Relaxed structures from a DFT study of Hf on Se's site in free-standing monolayer 1T-HfSe2

They can include metastable forms and reference structures, such as a clean host or a free molecule. Learned potentials proposed many of the starting structures, and made any amorphous part.

A slab (Hf65Se127, charge -1, net moment 1 μB), relaxed in r2SCAN+rVV10:
192
Lattice="30.0381 0 0 -15.019 26.0137 0 0 0 19" pbc="T T F"
Se 2.011 1.012 7.543
Se 28.083 1.118 7.856
Se -0.064 4.391 7.859
Se 3.864 4.372 7.897
Se 15.052 23.736 7.913
Se 5.693 1.083 8.011
Se -11.23 23.787 8.028
Se 24.366 1.114 8.11
Se 7.547 4.343 8.123
Se 26.236 4.368 8.052
Se -1.919 7.61 8.12
Se 1.89 7.598 8.059
Se 5.648 7.592 8.136
Se 13.151 20.577 8.142
Se 16.913 20.563 8.14
Se 11.262 23.828 8.057
Se 9.404 1.085 8.181
Se 13.147 1.087 8.244
Se 20.637 1.098 8.217
Se 11.278 4.338 8.227
Se 22.521 4.355 8.215
Se 9.403 7.588 8.211
Se 24.388 7.589 8.221
Se -3.772 10.845 8.231
Se -0.002 10.844 8.182
Se 3.763 10.839 8.183
Se 7.521 10.836 8.219
Se -1.883 14.09 8.244
Se 1.88 14.09 8.228
Se 5.64 14.086 8.229
Se 9.397 14.086 8.245
Se 3.759 17.338 8.239
Se 7.517 17.334 8.228
Se 11.275 17.334 8.221
Se 15.031 17.331 8.226
Se 18.78 17.333 8.247
Se -9.38 20.574 8.196
Se -5.628 20.585 8.236
Se 1.877 20.593 8.247
Se 5.633 20.59 8.221
Se 9.392 20.584 8.178
Se -7.491 23.834 8.16
Se -3.746 23.844 8.229
Se 7.503 23.845 8.169
Se 3.751 23.85 8.232
Se 16.894 1.092 8.256
Se 15.027 4.342 8.27
Se 18.776 4.346 8.265
Se 13.151 7.589 8.27
Se 16.9 7.591 8.291
Se 20.646 7.594 8.279
Se 11.276 10.837 8.259
Se 15.027 10.838 8.287
Se 18.776 10.839 8.298
Se 22.523 10.836 8.277
Se -5.64 14.089 8.272
Se 13.152 14.084 8.262
Se 16.903 14.086 8.281
Se 20.652 14.084 8.285
Se -7.509 17.335 8.261
Se -3.757 17.338 8.262
Se -0.001 17.34 8.252
Se -1.877 20.591 8.254
Se 0.002 23.848 8.251
Hf 0.108 0.101 9.158
Hf 1.85 3.109 9.164
Hf 3.68 0.043 9.408
Hf -1.88 3.258 9.417
Hf 26.343 0.003 9.545
Hf 5.567 3.244 9.557
Hf 0.033 6.447 9.554
Hf 3.72 6.404 9.603
Hf -13.166 22.827 9.578
Hf 13.2 22.84 9.605
Hf 7.462 0.011 9.69
Hf 9.339 3.24 9.744
Hf 24.419 3.237 9.706
Hf -3.732 6.499 9.71
Hf 7.479 6.476 9.711
Hf -1.855 9.727 9.732
Hf 1.887 9.71 9.71
Hf 5.616 9.706 9.738
Hf 11.296 19.545 9.74
Hf 15.03 19.551 9.726
Hf -9.415 22.8 9.696
Hf 9.422 22.774 9.7
Hf 7.543 26.009 9.719
Hf 11.241 0.006 9.778
Hf 15.014 0.003 9.811
Hf 18.787 -0.001 9.793
Hf 16.887 3.249 9.824
Hf 20.654 3.247 9.792
Hf 13.115 3.251 9.806
Hf 11.243 6.492 9.796
Hf 15.01 6.5 9.836
Hf 18.778 6.502 9.841
Hf 22.545 6.494 9.807
Hf 9.372 9.738 9.788
Hf -5.624 9.754 9.803
Hf 13.13 9.751 9.831
Hf 20.654 9.751 9.848
Hf -7.51 13.014 9.839
Hf -3.744 12.996 9.808
Hf 0.01 12.987 9.776
Hf 3.763 12.982 9.774
Hf 7.509 12.987 9.792
Hf 11.261 13.008 9.813
Hf 15.015 13.017 9.837
Hf 18.772 13.014 9.849
Hf 1.886 16.248 9.797
Hf 5.644 16.25 9.793
Hf -9.396 16.281 9.824
Hf -5.635 16.262 9.825
Hf -1.875 16.254 9.812
Hf 9.401 16.265 9.793
Hf 13.147 16.279 9.794
Hf 16.896 16.282 9.811
Hf -7.524 19.53 9.792
Hf -3.762 19.516 9.811
Hf 0.003 19.509 9.809
Hf 3.767 19.508 9.793
Hf 7.532 19.514 9.768
Hf -11.276 19.557 9.766
Hf -5.654 22.777 9.769
Hf -1.886 22.767 9.805
Hf 1.881 22.764 9.803
Hf 5.65 22.764 9.764
Hf 16.891 9.757 9.852
Se 1.811 5.178 11.029
Se 13.31 25.107 11.02
Se 3.626 2.177 11.08
Se 26.447 2.167 11.126
Se -1.795 5.274 11.136
Se -13.229 25.063 11.092
Se 7.417 2.174 11.228
Se 5.562 5.354 11.203
Se 0.017 8.562 11.217
Se 3.729 8.566 11.235
Se -11.314 21.765 11.242
Se 11.336 21.755 11.232
Se 15.032 21.774 11.208
Se -9.53 25.014 11.159
Se 9.485 24.969 11.206
Se 11.226 2.167 11.333
Se 22.598 2.156 11.299
Se 9.334 5.402 11.31
Se 24.465 5.383 11.294
Se -3.709 8.613 11.309
Se 7.477 8.628 11.306
Se -1.859 11.878 11.327
Se 1.881 11.863 11.305
Se 5.622 11.882 11.321
Se 0.011 15.149 11.349
Se 3.762 15.153 11.341
Se 7.516 15.17 11.346
Se 5.654 18.432 11.338
Se 9.414 18.456 11.319
Se 13.157 18.476 11.314
Se 16.883 18.482 11.327
Se -7.554 21.722 11.307
Se -3.775 21.693 11.35
Se 3.782 21.684 11.341
Se 7.56 21.706 11.295
Se 5.678 24.937 11.314
Se -5.692 24.953 11.3
Se 15.014 2.165 11.371
Se 18.801 2.16 11.36
Se 13.118 5.411 11.372
Se 16.897 5.41 11.39
Se 20.678 5.401 11.37
Se 11.24 8.657 11.365
Se 15.009 8.667 11.397
Se 18.781 8.664 11.406
Se 22.557 8.654 11.376
Se -5.612 11.902 11.375
Se 9.376 11.909 11.357
Se 13.132 11.926 11.384
Se 16.893 11.93 11.404
Se 20.658 11.924 11.401
Se -7.508 15.181 11.387
Se -3.747 15.165 11.37
Se 11.268 15.19 11.358
Se 15.016 15.201 11.373
Se 18.768 15.198 11.386
Se -5.644 18.442 11.364
Se -1.876 18.425 11.365
Se 1.89 18.421 11.353
Se -9.404 18.462 11.352
Se 0.003 21.681 11.359
Se -1.897 24.937 11.352
Se 1.889 24.931 11.357
Hf 1.111 1.558 11.457

A slab (Hf37Se71, charge -2), relaxed in rev-vdW-DF2:
108
Lattice="22.4991 0 0 -11.2495 19.4848 0 0 0 19" pbc="T T F"
Se 2.006 1.008 7.534
Se 20.556 1.099 7.82
Se -0.048 4.382 7.823
Se 3.865 4.361 7.848
Se 11.282 17.203 7.848
Se 5.691 1.067 7.967
Se 18.699 4.361 7.973
Se 1.897 7.581 8.014
Se -7.453 17.27 7.968
Se 7.508 17.297 8.01
Se 9.381 1.086 8.112
Se 13.118 1.085 8.127
Se 16.836 1.11 8.054
Se 7.538 4.339 8.055
Se 11.264 4.334 8.131
Se 15.001 4.345 8.131
Se -1.917 7.597 8.059
Se 5.631 7.579 8.082
Se 9.385 7.574 8.133
Se 16.864 7.57 8.135
Se -3.755 10.829 8.134
Se 0.011 10.82 8.109
Se 3.764 10.819 8.117
Se 7.515 10.816 8.125
Se 11.259 10.818 8.135
Se 15.005 10.811 8.135
Se 13.138 14.034 8.058
Se -5.624 14.064 8.117
Se -1.87 14.065 8.136
Se 1.88 14.067 8.135
Se 5.636 14.061 8.115
Se 9.377 14.064 8.082
Se -3.731 17.308 8.094
Se 0.007 17.317 8.133
Se 3.759 17.311 8.104
Se 13.126 7.578 8.161
Hf 0.121 0.068 9.154
Hf 1.876 3.109 9.155
Hf 3.686 0.037 9.42
Hf 20.581 3.271 9.367
Hf 5.561 3.231 9.529
Hf 0.037 6.434 9.517
Hf -9.392 16.304 9.531
Hf 7.569 19.482 9.512
Hf 3.727 6.402 9.588
Hf 9.443 16.305 9.587
Hf 7.451 0.013 9.652
Hf 15.025 -0.002 9.67
Hf 9.322 3.231 9.691
Hf 13.088 3.249 9.707
Hf 16.864 3.228 9.665
Hf -3.737 6.513 9.669
Hf 7.48 6.464 9.668
Hf 11.237 6.5 9.722
Hf 15.007 6.491 9.728
Hf -1.86 9.721 9.678
Hf 1.881 9.705 9.674
Hf 5.625 9.704 9.694
Hf 9.367 9.747 9.71
Hf -5.644 9.773 9.713
Hf 13.114 9.752 9.724
Hf -7.512 13.044 9.695
Hf -3.75 12.997 9.707
Hf 0.008 12.985 9.707
Hf 3.778 12.972 9.701
Hf 7.535 13.009 9.693
Hf 11.268 13.024 9.67
Hf 1.882 16.233 9.704
Hf 5.659 16.249 9.669
Hf -5.662 16.274 9.654
Hf -1.9 16.251 9.708
Hf -0.006 19.481 9.701
Se 1.799 5.164 11.027
Se 9.55 18.594 11.023
Se 3.633 2.2 11.088
Se 18.909 2.175 11.108
Se -1.803 5.266 11.111
Se -9.463 18.486 11.089
Se 7.43 2.167 11.223
Se 5.574 5.353 11.192
Se 0.015 8.562 11.192
Se 3.738 8.562 11.222
Se -7.536 15.215 11.226
Se 7.577 15.215 11.22
Se 11.275 15.23 11.192
Se 5.716 18.438 11.186
Se -5.761 18.482 11.164
Se 11.242 2.162 11.278
Se 15.052 2.154 11.264
Se 9.336 5.399 11.269
Se 13.124 5.399 11.296
Se 16.909 5.391 11.253
Se -3.714 8.618 11.27
Se 7.488 8.636 11.27
Se 11.249 8.659 11.307
Se 15.01 8.665 11.299
Se -5.626 11.916 11.284
Se -1.874 11.888 11.267
Se 1.886 11.869 11.259
Se 5.638 11.9 11.261
Se 9.389 11.93 11.27
Se 13.116 11.947 11.272
Se 0.011 15.15 11.278
Se -3.778 15.181 11.262
Se 3.789 15.166 11.256
Se -1.911 18.415 11.259
Se 1.892 18.413 11.261
Hf 1.154 1.5 11.466

A slab (Hf65Se127, charge -2), relaxed in r2SCAN+rVV10:
192
Lattice="30.0381 0 0 -15.019 26.0137 0 0 0 19" pbc="T T F"
Se 2.016 1.004 7.541
Se -0.064 4.395 7.849
Se 28.076 1.109 7.85
Se 3.855 4.361 7.865
Se 15.047 23.746 7.866
Se 5.698 1.069 7.993
Se 26.239 4.361 8.046
Se 1.886 7.595 8.035
Se -11.218 23.796 7.993
Se 11.261 23.834 8.038
Se 24.364 1.114 8.116
Se 7.543 4.332 8.096
Se -1.925 7.607 8.113
Se 5.643 7.584 8.103
Se 13.149 20.587 8.104
Se 16.915 20.567 8.096
Se -7.489 23.834 8.147
Se 9.405 1.081 8.171
Se 13.15 1.085 8.246
Se 20.638 1.099 8.231
Se 11.281 4.332 8.216
Se 22.523 4.352 8.229
Se 9.405 7.58 8.184
Se 24.388 7.583 8.227
Se -3.775 10.842 8.227
Se -0.008 10.841 8.164
Se 3.758 10.837 8.153
Se 7.521 10.832 8.18
Se 11.28 10.832 8.228
Se -1.887 14.089 8.233
Se 1.875 14.09 8.206
Se 5.639 14.087 8.196
Se 9.398 14.085 8.207
Se 13.156 14.081 8.228
Se -7.506 17.335 8.243
Se -0.003 17.343 8.239
Se 3.756 17.342 8.217
Se 7.517 17.34 8.197
Se 11.276 17.337 8.181
Se 15.034 17.33 8.183
Se 18.785 17.33 8.213
Se -9.375 20.581 8.17
Se -5.625 20.586 8.224
Se -1.876 20.594 8.249
Se 1.877 20.598 8.241
Se 5.632 20.597 8.209
Se 9.391 20.593 8.156
Se -3.744 23.845 8.226
Se 3.752 23.855 8.237
Se 7.504 23.852 8.168
Se 16.896 1.093 8.269
Se 15.032 4.337 8.276
Se 18.779 4.344 8.28
Se 13.157 7.582 8.258
Se 16.904 7.585 8.295
Se 20.647 7.589 8.291
Se 15.033 10.831 8.268
Se 18.779 10.833 8.294
Se 22.523 10.83 8.277
Se -5.641 14.086 8.265
Se 16.908 14.08 8.256
Se 20.655 14.079 8.273
Se -3.757 17.338 8.251
Se 0.004 23.851 8.254
Hf 0.12 0.102 9.16
Hf 1.849 3.096 9.16
Hf 3.677 0.045 9.417
Hf -1.865 3.244 9.413
Hf 26.359 0.002 9.541
Hf 5.539 3.227 9.538
Hf 0.036 6.436 9.538
Hf -13.167 22.855 9.538
Hf 3.716 6.391 9.576
Hf 13.22 22.852 9.578
Hf 7.448 0.016 9.677
Hf 9.321 3.237 9.727
Hf 24.436 3.232 9.712
Hf -3.723 6.487 9.71
Hf 7.467 6.459 9.677
Hf -1.853 9.719 9.725
Hf 1.887 9.702 9.686
Hf 5.616 9.698 9.703
Hf 3.765 12.977 9.742
Hf 7.54 19.517 9.745
Hf -11.285 19.574 9.726
Hf 11.305 19.553 9.705
Hf 15.036 19.57 9.678
Hf -9.432 22.807 9.676
Hf 9.438 22.78 9.69
Hf 7.553 26.011 9.729
Hf 11.233 0.007 9.776
Hf 15.012 0.004 9.818
Hf 18.791 -0.001 9.806
Hf 16.887 3.249 9.838
Hf 20.661 3.246 9.809
Hf 13.106 3.251 9.805
Hf 11.234 6.489 9.776
Hf 15.007 6.5 9.836
Hf 22.552 6.49 9.818
Hf -5.622 9.75 9.806
Hf 9.367 9.731 9.754
Hf 13.126 9.752 9.809
Hf 16.89 9.759 9.847
Hf -7.512 13.016 9.834
Hf -3.745 12.993 9.801
Hf 0.01 12.981 9.759
Hf 7.512 12.985 9.754
Hf 11.262 13.008 9.775
Hf 15.014 13.022 9.808
Hf 18.771 13.019 9.833
Hf 1.887 16.245 9.778
Hf 5.648 16.249 9.762
Hf -9.404 16.29 9.802
Hf -5.639 16.263 9.814
Hf -1.876 16.253 9.801
Hf 9.407 16.268 9.755
Hf 13.153 16.287 9.754
Hf 16.894 16.292 9.775
Hf -7.531 19.534 9.774
Hf -3.767 19.519 9.802
Hf 0.003 19.508 9.801
Hf 3.771 19.508 9.78
Hf -5.665 22.781 9.761
Hf -1.891 22.768 9.804
Hf 1.883 22.764 9.804
Hf 5.659 22.766 9.763
Hf 18.78 6.502 9.853
Hf 20.655 9.751 9.852
Se 1.813 5.181 11.013
Se 13.318 25.105 11.015
Se 3.615 2.192 11.072
Se 26.459 2.167 11.132
Se -1.788 5.27 11.131
Se -13.231 25.038 11.072
Se 7.41 2.175 11.219
Se 5.561 5.357 11.178
Se 0.023 8.562 11.203
Se 3.733 8.563 11.208
Se -11.32 21.76 11.219
Se 11.348 21.751 11.211
Se 15.039 21.77 11.179
Se -9.531 25.013 11.158
Se 9.494 24.965 11.207
Se 11.216 2.169 11.327
Se 22.607 2.155 11.312
Se 9.323 5.403 11.288
Se 24.471 5.383 11.301
Se -3.704 8.611 11.309
Se 7.473 8.628 11.271
Se 11.233 8.66 11.342
Se -1.855 11.879 11.316
Se 1.887 11.862 11.28
Se 5.625 11.88 11.284
Se 9.375 11.91 11.319
Se 0.014 15.147 11.333
Se 3.768 15.15 11.313
Se 7.521 15.168 11.31
Se 11.27 15.191 11.32
Se 15.014 15.207 11.341
Se 1.893 18.417 11.338
Se 5.66 18.427 11.314
Se -9.412 18.467 11.324
Se 9.421 18.454 11.286
Se 13.162 18.479 11.271
Se 16.88 18.489 11.287
Se -7.561 21.722 11.292
Se -3.779 21.691 11.344
Se 3.785 21.679 11.336
Se 7.568 21.699 11.284
Se 5.681 24.933 11.321
Se -5.697 24.952 11.293
Se 15.007 2.166 11.379
Se 18.801 2.159 11.375
Se 13.108 5.415 11.366
Se 16.891 5.414 11.399
Se 20.68 5.402 11.384
Se 15.002 8.673 11.389
Se 18.778 8.67 11.412
Se 22.559 8.656 11.382
Se -5.611 11.904 11.371
Se 13.128 11.931 11.355
Se 16.887 11.938 11.388
Se 20.654 11.931 11.396
Se -7.513 15.186 11.375
Se -3.748 15.167 11.36
Se 18.762 15.206 11.364
Se -5.65 18.444 11.351
Se -1.876 18.423 11.354
Se 0.002 21.678 11.356
Se -1.902 24.936 11.354
Se 1.887 24.927 11.364
Hf 1.123 1.519 11.459
